Relaxed crystal structures

Ca2Nb2O7 (P21), relaxed in r2SCAN:
{"group": "P2_1", "cell": {"a": 7.677, "b": 5.484, "c": 13.432, "beta": 98.31}, "sites": [["Ca", "2a", 0.1398, 0, 0.0661], ["Ca", "2a", 0.23, 0.4195, 0.4144], ["Ca", "2a", 0.2829, 0.9034, 0.6233], ["Ca", "2a", 0.3581, 0.4279, 0.8982], ["Nb", "2a", 0.0323, 0.4176, 0.616], ["Nb", "2a", 0.0784, 0.9368, 0.823], ["Nb", "2a", 0.4119, 0.4411, 0.1742], ["Nb", "2a", 0.4739, 0.917, 0.382], ["O", "2a", 0.0163, 0.0981, 0.6807], ["O", "2a", 0.05, 0.6865, 0.52], ["O", "2a", 0.0731, 0.206, 0.9047], ["O", "2a", 0.1171, 0.611, 0.7244], ["O", "2a", 0.1358, 0.716, 0.9269], ["O", "2a", 0.1729, 0.3327, 0.1941], ["O", "2a", 0.2225, 0.9837, 0.3899], ["O", "2a", 0.2716, 0.315, 0.5873], ["O", "2a", 0.3269, 0.0067, 0.8022], ["O", "2a", 0.3665, 0.7328, 0.1149], ["O", "2a", 0.4128, 0.2374, 0.0617], ["O", "2a", 0.4276, 0.5947, 0.3215], ["O", "2a", 0.4608, 0.6848, 0.5213], ["O", "2a", 0.4963, 0.608, 0.7274]]}

Y2Ti2O7 (P21), relaxed in r2SCAN:
{"group": "P2_1", "cell": {"a": 7.47, "b": 5.316, "c": 13.087, "beta": 98.34}, "sites": [["Y", "2a", 0.1422, 0, 0.0638], ["Y", "2a", 0.234, 0.4108, 0.4242], ["Y", "2a", 0.2849, 0.8876, 0.6321], ["Y", "2a", 0.3541, 0.4228, 0.8858], ["Ti", "2a", 0.0305, 0.4085, 0.6227], ["Ti", "2a", 0.0708, 0.9263, 0.8208], ["Ti", "2a", 0.4102, 0.4366, 0.1727], ["Ti", "2a", 0.4693, 0.908, 0.3733], ["O", "2a", 0.0095, 0.0748, 0.6793], ["O", "2a", 0.0579, 0.6795, 0.5251], ["O", "2a", 0.0736, 0.2042, 0.9071], ["O", "2a", 0.1277, 0.5946, 0.7327], ["O", "2a", 0.1389, 0.7095, 0.9311], ["O", "2a", 0.1722, 0.3155, 0.1853], ["O", "2a", 0.2214, 0.9868, 0.3841], ["O", "2a", 0.2727, 0.2947, 0.5914], ["O", "2a", 0.3265, 0.0183, 0.8047], ["O", "2a", 0.3661, 0.737, 0.1171], ["O", "2a", 0.4128, 0.2314, 0.0537], ["O", "2a", 0.4225, 0.5726, 0.3222], ["O", "2a", 0.4557, 0.6765, 0.5271], ["O", "2a", 0.487, 0.5957, 0.7357]]}

Nd2Ti2O7 (P21), relaxed in r2SCAN:
{"group": "P2_1", "cell": {"a": 7.671, "b": 5.488, "c": 13.108, "beta": 98.49}, "sites": [["Nd", "2a", 0.1453, 0, 0.0718], ["Nd", "2a", 0.2293, 0.402, 0.4106], ["Nd", "2a", 0.2815, 0.8904, 0.6211], ["Nd", "2a", 0.3509, 0.431, 0.8826], ["Ti", "2a", 0.0315, 0.406, 0.6197], ["Ti", "2a", 0.0729, 0.9319, 0.8204], ["Ti", "2a", 0.4144, 0.4398, 0.1743], ["Ti", "2a", 0.4719, 0.9043, 0.3778], ["O", "2a", 0.0224, 0.0887, 0.683], ["O", "2a", 0.0431, 0.6643, 0.5195], ["O", "2a", 0.0781, 0.1992, 0.9058], ["O", "2a", 0.1163, 0.6013, 0.7276], ["O", "2a", 0.1302, 0.715, 0.9286], ["O", "2a", 0.174, 0.3391, 0.1951], ["O", "2a", 0.2228, 0.9574, 0.3908], ["O", "2a", 0.2729, 0.3153, 0.5921], ["O", "2a", 0.3272, -0.0036, 0.8062], ["O", "2a", 0.3732, 0.7223, 0.1118], ["O", "2a", 0.4095, 0.2315, 0.0586], ["O", "2a", 0.4326, 0.5849, 0.3186], ["O", "2a", 0.4673, 0.6634, 0.5214], ["O", "2a", 0.4972, 0.5972, 0.7305]]}

Sn2Ta2O7 (P21), relaxed in r2SCAN:
{"group": "P2_1", "cell": {"a": 3.97, "b": 5.795, "c": 13.516, "beta": 99.21}, "sites": [["Sn", "2a", 0.3582, 0.9323, 0.0758], ["Sn", "2a", 0.4488, 0.5, 0.3779], ["Ta", "2a", 0.0579, 0.4563, 0.6122], ["Ta", "2a", 0.1566, 0.9382, 0.8226], ["O", "2a", 0.0005, 0.167, 0.4941], ["O", "2a", 0.1073, 0.1428, 0.6935], ["O", "2a", 0.1208, 0.6581, 0.7192], ["O", "2a", 0.2195, 0.1877, 0.9115], ["O", "2a", 0.2511, 0.7311, 0.9336], ["O", "2a", 0.3417, 0.4436, 0.1996], ["O", "2a", 0.4412, 0.8889, 0.3899]]}

Na2W2O7 (P21), relaxed in r2SCAN:
{"group": "P2_1", "cell": {"a": 7.527, "b": 5.42, "c": 13.491, "beta": 98.12}, "sites": [["Na", "2a", 0.1395, 0, 0.0651], ["Na", "2a", 0.225, 0.4267, 0.4056], ["Na", "2a", 0.2782, 0.9233, 0.6098], ["Na", "2a", 0.3618, 0.4464, 0.9214], ["W", "2a", 0.0316, 0.429, 0.6097], ["W", "2a", 0.0811, 0.9511, 0.8196], ["W", "2a", 0.4153, 0.4538, 0.1809], ["W", "2a", 0.4736, 0.9299, 0.3899], ["O", "2a", 0.0228, 0.1357, 0.6832], ["O", "2a", 0.0335, 0.6856, 0.5138], ["O", "2a", 0.0742, 0.2148, 0.8932], ["O", "2a", 0.087, 0.6323, 0.7129], ["O", "2a", 0.1291, 0.7318, 0.9161], ["O", "2a", 0.174, 0.3786, 0.2032], ["O", "2a", 0.2243, 0.9716, 0.3995], ["O", "2a", 0.2733, 0.3525, 0.5913], ["O", "2a", 0.325, 0.9838, 0.7931], ["O", "2a", 0.3738, 0.7285, 0.1159], ["O", "2a", 0.4147, 0.2468, 0.0792], ["O", "2a", 0.4311, 0.6311, 0.3196], ["O", "2a", 0.4738, 0.6878, 0.5157], ["O", "2a", 0.5227, 0.6272, 0.7152]]}

Na2Mo2O7 (Cmce), relaxed in r2SCAN:
{"group": "Cmce", "cell": {"a": 7.178, "b": 11.848, "c": 14.746}, "sites": [["Na", "8d", 0.2475, 0, 0], ["Na", "8f", 0, 0.1774, 0.1552], ["Mo", "8e", 0.25, 0.416, 0.25], ["Mo", "8f", 0, 0.2473, 0.9159], ["O", "8f", 0, 0.1233, 0.4714], ["O", "8f", 0, 0.1243, 0.7184], ["O", "8f", 0, 0.1394, 0.9981], ["O", "16g", 0.2001, 0.0063, 0.1619], ["O", "16g", 0.2015, 0.2334, 0.8454]]}

Rb2Mo2O7 (Cmce), relaxed in r2SCAN:
{"group": "Cmce", "cell": {"a": 7.35, "b": 13.849, "c": 16.102}, "sites": [["Rb", "8d", 0.2658, 0, 0], ["Rb", "8f", 0, 0.1736, 0.1723], ["Mo", "8e", 0.25, 0.416, 0.25], ["Mo", "8f", 0, 0.2298, 0.9031], ["O", "8f", 0, 0.1514, 0.4386], ["O", "8f", 0, 0.1137, 0.7218], ["O", "8f", 0, 0.1502, 0.988], ["O", "16g", 0.2037, 0.9941, 0.1697], ["O", "16g", 0.1943, 0.2097, 0.8381]]}

Bi2Sn2O7 (I-42d), relaxed in SCAN:
{"group": "I-42d", "cell": {"a": 7.575, "c": 10.653}, "sites": [["Bi", "8d", 0.043, 0.25, 0.125], ["Sn", "8d", 0.5006, 0.25, 0.125], ["O", "4a", 0, 0, 0], ["O", "8c", 0, 0, 0.2978], ["O", "16e", 0.1927, 0.7098, 0.7579]]}

Cd2V2O7 (C2/m), relaxed in SCAN:
{"group": "C2/m", "cell": {"a": 7.028, "b": 9.004, "c": 4.984, "beta": 103.05}, "sites": [["Cd", "4g", 0, 0.3058, 0], ["V", "4i", 0.2271, 0, 0.4084], ["O", "2c", 0, 0, 0.5], ["O", "4i", 0.3955, 0, 0.7117], ["O", "8j", 0.2378, 0.1556, 0.2206]]}

Ca2V2O7 (C2/m), relaxed in r2SCAN:
{"group": "C2/m", "cell": {"a": 7.221, "b": 9.26, "c": 4.951, "beta": 102.3}, "sites": [["Ca", "4g", 0, 0.3054, 0], ["V", "4i", 0.225, 0, 0.4105], ["O", "2c", 0, 0, 0.5], ["O", "4i", 0.3864, 0, 0.7123], ["O", "8j", 0.2409, 0.1504, 0.2227]]}

La2Ti2O7 (P21), relaxed in SCAN:
{"group": "P2_1", "cell": {"a": 7.767, "b": 5.552, "c": 13.056, "beta": 98.56}, "sites": [["La", "2a", 0.1478, 0, 0.0812], ["La", "2a", 0.2266, 0.4131, 0.4023], ["La", "2a", 0.2787, 0.9073, 0.6144], ["La", "2a", 0.3502, 0.456, 0.8896], ["Ti", "2a", 0.0313, 0.4185, 0.6188], ["Ti", "2a", 0.0755, 0.9468, 0.822], ["Ti", "2a", 0.4183, 0.4512, 0.1742], ["Ti", "2a", 0.4733, 0.917, 0.3789], ["O", "2a", 0.0296, 0.1083, 0.6864], ["O", "2a", 0.0341, 0.6711, 0.5167], ["O", "2a", 0.0854, 0.2074, 0.9076], ["O", "2a", 0.1024, 0.6195, 0.7253], ["O", "2a", 0.1216, 0.7264, 0.9297], ["O", "2a", 0.1744, 0.3685, 0.1956], ["O", "2a", 0.2235, 0.9522, 0.3928], ["O", "2a", 0.273, 0.3416, 0.5929], ["O", "2a", 0.3272, 0.9824, 0.808], ["O", "2a", 0.3826, 0.7221, 0.1028], ["O", "2a", 0.4038, 0.2375, 0.0608], ["O", "2a", 0.4378, 0.6013, 0.3157], ["O", "2a", 0.4757, 0.6719, 0.52], ["O", "2a", 0.5098, 0.6089, 0.7302]]}

Ac2Ti2O7 (Cmc21), relaxed in r2SCAN:
{"group": "Cmc2_1", "cell": {"a": 3.98, "b": 25.907, "c": 5.677}, "sites": [["Ac", "4a", 0, 0.0535, 0], ["Ac", "4a", 0, 0.1993, 0.4217], ["Ti", "4a", 0, 0.3358, 0.4518], ["Ti", "4a", 0, 0.4395, 0.9946], ["O", "4a", 0, 0.0515, 0.5175], ["O", "4a", 0, 0.155, 0.9863], ["O", "4a", 0, 0.2824, 0.6705], ["O", "4a", 0, 0.2955, 0.1976], ["O", "4a", 0, 0.3865, 0.7898], ["O", "4a", 0, 0.4045, 0.2966], ["O", "4a", 0, 0.4925, 0.7526]]}

Ac2Ti2O7 (Pnma), relaxed in r2SCAN:
{"group": "Pnma", "cell": {"a": 5.648, "b": 3.993, "c": 25.903}, "sites": [["Ac", "4c", 0.8024, 0.25, 0.3041], ["Ac", "4c", 0.2377, 0.25, 0.4492], ["Ti", "4c", 0.7617, 0.75, 0.4143], ["Ti", "4c", 0.2969, 0.75, 0.3096], ["O", "4c", 0.3164, 0.25, 0.301], ["O", "4c", 0.7895, 0.25, 0.4054], ["O", "4c", 0.9892, 0.75, 0.4652], ["O", "4c", 0.5141, 0.75, 0.458], ["O", "4c", 0.0854, 0.75, 0.3618], ["O", "4c", 0.5933, 0.75, 0.3467], ["O", "4c", 0.0522, 0.75, 0.2563]]}

Ac2Ti2O7 (Imma), relaxed in r2SCAN:
{"group": "Imma", "cell": {"a": 7.487, "b": 10.522, "c": 7.55}, "sites": [["Ac", "4a", 0, 0, 0], ["Ac", "4d", 0.25, 0.25, 0.75], ["Ti", "4c", 0.25, 0.25, 0.25], ["Ti", "4b", 0, 0, 0.5], ["O", "4e", 0, 0.25, 0.1454], ["O", "8h", 0, 0.4003, 0.7217], ["O", "16j", 0.1949, 0.3827, 0.4283]]}
